Relaxed structures: I4/mmm Ba3In2O6(001) on P42/nmc ZrO2(001)

4 cells of Ba3In2O6(001) on 5 of ZrO2(001), with [100] along [120]; the film is strained by −4.1% and −4.1% in the plane and +3.4% along its normal. The learned potential PET-MAD placed the film on the substrate, for up to three pairs of terminations. DFT then relaxed up to 6 Å on each side of the interface, with the rest of the substrate held and the rest of the film rigid, and the same atoms of each slab alone.

The strained slab of I4/mmm Ba3In2O6(001) alone (36 Ba, 24 In and 72 O atoms), relaxed in r2SCAN+rVV10:
132
Lattice="3.5958 7.1917 0 -7.1917 3.5958 0 0 0 44.8" pbc="T T F"
O -0.055 1.756 6.85
O -3.651 3.554 6.85
O 1.743 5.352 6.85
O -1.853 7.15 6.85
Ba -0.954 4.455 7.14
Ba -4.55 6.253 7.14
Ba 0.843 8.051 7.14
Ba -2.752 9.849 7.14
In -0.055 1.757 8.938
In -3.651 3.555 8.938
In 1.743 5.353 8.938
In -1.853 7.151 8.938
O -1.854 2.652 9.403
O 0.845 3.554 9.405
O -5.45 4.45 9.403
O -2.751 5.352 9.405
O -0.056 6.248 9.403
O 2.643 7.15 9.405
O -3.652 8.046 9.403
O -0.953 8.948 9.405
Ba -0.956 4.451 11.255
Ba -4.552 6.249 11.255
Ba 0.842 8.047 11.255
Ba -2.754 9.845 11.255
O -1.854 2.652 13.109
O 0.843 3.551 13.11
O -5.45 4.45 13.109
O -2.753 5.349 13.11
O -0.057 6.248 13.109
O 2.64 7.147 13.11
O -3.652 8.046 13.109
O -0.956 8.945 13.11
In -0.057 1.753 13.57
In -3.653 3.551 13.57
In 1.741 5.348 13.57
In -1.855 7.146 13.57
Ba -0.957 4.451 15.36
Ba -4.553 6.249 15.36
Ba 0.841 8.047 15.36
Ba -2.755 9.845 15.36
O -0.058 1.752 15.685
O -3.654 3.55 15.685
O 1.74 5.348 15.685
O -1.856 7.146 15.685
O -0.957 4.448 17.973
O -4.553 6.246 17.973
O 0.841 8.044 17.973
O -2.755 9.842 17.973
Ba -0.057 1.754 18.298
Ba -3.653 3.552 18.298
Ba 1.74 5.349 18.298
Ba -1.855 7.147 18.298
In -0.956 4.449 20.087
In -4.552 6.247 20.087
In 0.842 8.045 20.087
In -2.754 9.843 20.087
O 0.842 3.55 20.549
O -2.754 5.348 20.549
O 2.64 7.146 20.549
O -0.956 8.944 20.549
O -1.855 2.652 20.55
O -5.451 4.45 20.55
O -0.057 6.248 20.55
O -3.653 8.046 20.55
Ba -0.058 1.753 22.4
Ba -3.654 3.551 22.4
Ba 1.74 5.349 22.4
Ba -1.856 7.147 22.4
O -1.854 2.652 24.252
O 0.842 3.551 24.251
O -5.45 4.45 24.252
O -2.753 5.349 24.251
O -0.056 6.248 24.252
O 2.64 7.147 24.251
O -3.652 8.046 24.252
O -0.955 8.945 24.251
In -0.956 4.45 24.712
In -4.551 6.247 24.712
In 0.842 8.045 24.712
In -2.754 9.843 24.712
Ba -0.058 1.754 26.502
Ba -3.654 3.552 26.502
Ba 1.74 5.35 26.502
Ba -1.856 7.148 26.502
O -0.957 4.449 26.827
O -4.553 6.247 26.827
O 0.841 8.045 26.827
O -2.755 9.843 26.827
O -0.058 1.751 29.114
O -3.654 3.549 29.114
O 1.74 5.347 29.114
O -1.856 7.145 29.114
Ba -0.956 4.451 29.44
Ba -4.552 6.248 29.44
Ba 0.842 8.046 29.44
Ba -2.754 9.844 29.44
In -0.057 1.752 31.229
In -3.653 3.55 31.229
In 1.741 5.348 31.229
In -1.855 7.146 31.229
O -1.855 2.652 31.69
O 0.842 3.551 31.692
O -5.451 4.45 31.69
O -2.754 5.349 31.692
O -0.057 6.247 31.69
O 2.64 7.147 31.692
O -3.653 8.045 31.69
O -0.956 8.944 31.692
Ba -0.958 4.45 33.546
Ba -4.554 6.248 33.546
Ba 0.84 8.046 33.546
Ba -2.756 9.844 33.546
O -1.855 2.652 35.401
O 0.844 3.554 35.395
O -5.451 4.45 35.401
O -2.752 5.352 35.395
O -0.057 6.248 35.401
O 2.642 7.15 35.395
O -3.653 8.046 35.401
O -0.954 8.948 35.395
In -0.056 1.757 35.862
In -3.651 3.555 35.862
In 1.742 5.352 35.862
In -1.853 7.15 35.862
Ba -0.954 4.453 37.659
Ba -4.55 6.251 37.659
Ba 0.844 8.049 37.659
Ba -2.752 9.847 37.659
O -0.056 1.759 37.95
O -3.651 3.557 37.95
O 1.742 5.354 37.95
O -1.853 7.152 37.95
